Relaxed crystal structures

Mn2FeGa (Imm2), relaxed in r2SCAN:
{"group": "Imm2", "cell": {"a": 3.439, "b": 3.971, "c": 7.618}, "sites": [["Mn", "2a", 0, 0, 0], ["Mn", "2b", 0, 0.5, 0.2497], ["Fe", "2a", 0, 0, 0.504], ["Ga", "2b", 0, 0.5, 0.7525]]}

Mn2VGe (Fm-3m), relaxed in r2SCAN:
{"group": "Fm-3m", "cell": {"a": 6.057}, "sites": [["Mn", "8c", 0.25, 0.25, 0.25], ["V", "4a", 0, 0, 0], ["Ge", "4b", 0.5, 0.5, 0.5]]}

Mn2VGa (Fm-3m), relaxed in r2SCAN:
{"group": "Fm-3m", "cell": {"a": 6.052}, "sites": [["Mn", "8c", 0.25, 0.25, 0.25], ["V", "4a", 0, 0, 0], ["Ga", "4b", 0.5, 0.5, 0.5]]}

Mn2ZnGa (I4/mmm), relaxed in r2SCAN:
{"group": "I4/mmm", "cell": {"a": 3.927, "c": 7.286}, "sites": [["Mn", "4d", 0, 0.5, 0.25], ["Zn", "2a", 0, 0, 0], ["Ga", "2b", 0, 0, 0.5]]}
